Relaxed structures: In0.0625Ga0.9375As/Al0.4375Ga0.5625As0.625P0.375 on GaAs(001)

Each layer is strained to the substrate's lattice, and an alloy is one quasirandom cell.

A superlattice of the two layers (Al12As37Ga34In2P11), relaxed in r2SCAN:
96
Lattice="7.9917 0 0 0 7.9917 0 0 0 33.6371" pbc="T T T"
Ga 7.983 3.992 0.678
In 0.002 7.988 0.662
Ga 4.005 3.998 0.762
Ga 3.997 7.99 0.752
As 1.978 3.993 2.139
As 6.015 3.993 2.156
As 2.066 7.99 2.219
As 5.928 7.99 2.22
Ga 2.002 2.012 3.592
Ga 5.992 2.009 3.597
Ga 2.002 5.975 3.591
Ga 5.992 5.979 3.597
As 0.002 1.997 5.009
As 3.995 2.009 5.01
As 0.002 5.993 5.009
As 3.995 5.981 5.009
Ga 0.001 3.995 6.429
Ga 3.996 3.995 6.418
Ga 0.002 7.991 6.431
Ga 3.996 7.991 6.421
As 2.015 3.995 7.83
As 5.978 3.995 7.83
As 2.002 -0.001 7.851
As 5.991 -0.001 7.851
Ga 2.016 2.011 9.256
Ga 5.977 2.011 9.258
Ga 2.016 5.98 9.256
Ga 5.977 5.979 9.258
As 0.002 2.084 10.628
As 0.002 5.908 10.627
As 3.995 1.994 10.709
As 3.995 5.997 10.709
Ga 3.996 0 12.145
Ga 0.004 3.996 12.13
Ga 3.993 3.996 12.129
In 0 0 12.151
As 5.99 3.997 13.546
As 2.003 3.997 13.565
As 2.095 0 13.661
As 5.897 0 13.659
Ga 2.022 2.021 15.026
Ga 5.97 2.032 15.011
Ga 2.021 5.972 15.029
Ga 5.97 5.961 15.014
As 7.985 2.011 16.405
As 7.984 5.982 16.41
As 4.003 2.026 16.468
As 4.003 5.969 16.472
Al 7.951 0.004 17.801
Al 7.988 3.993 17.841
Al 4.039 0.005 17.855
Ga 3.998 3.995 17.911
P 6.017 0 19.186
P 1.971 3.999 19.195
P 6.019 3.996 19.195
As 1.977 7.991 19.198
Ga 6.042 2.003 20.518
Al 6.044 5.991 20.516
Ga 1.945 2.052 20.561
Al 1.945 5.943 20.566
As 4.009 2.013 21.901
P 7.974 2.013 21.911
As 4.01 5.978 21.893
P 7.974 5.977 21.91
Al 7.988 0.001 23.211
Ga 4.047 3.997 23.33
Ga 7.94 3.992 23.265
Ga 3.997 7.99 23.285
As 6.011 0.002 24.66
As 1.984 3.997 24.667
P 6.008 3.997 24.665
As 1.976 7.991 24.66
Ga 6.001 2.05 26.03
Ga 6.001 5.945 26.032
Ga 1.99 1.998 26.077
Al 1.989 5.996 26.078
As 4.012 2.002 27.463
As 7.974 2.011 27.477
As 4.01 5.993 27.464
As 7.977 5.982 27.479
Al 4.054 0.003 28.885
Al 7.936 0.003 28.867
Ga 3.999 3.995 28.884
Al 7.986 3.994 28.903
P 2.006 3.998 30.206
P 5.984 3.997 30.211
As 1.988 7.991 30.229
P 6.006 0.002 30.256
Ga 6.019 2.026 31.558
Ga 1.971 2.06 31.583
Al 1.971 5.933 31.586
Al 6.02 5.971 31.558
P 7.985 2.101 32.886
P 7.985 5.882 32.881
As 4.001 2.006 32.98
As 4.003 5.986 32.972
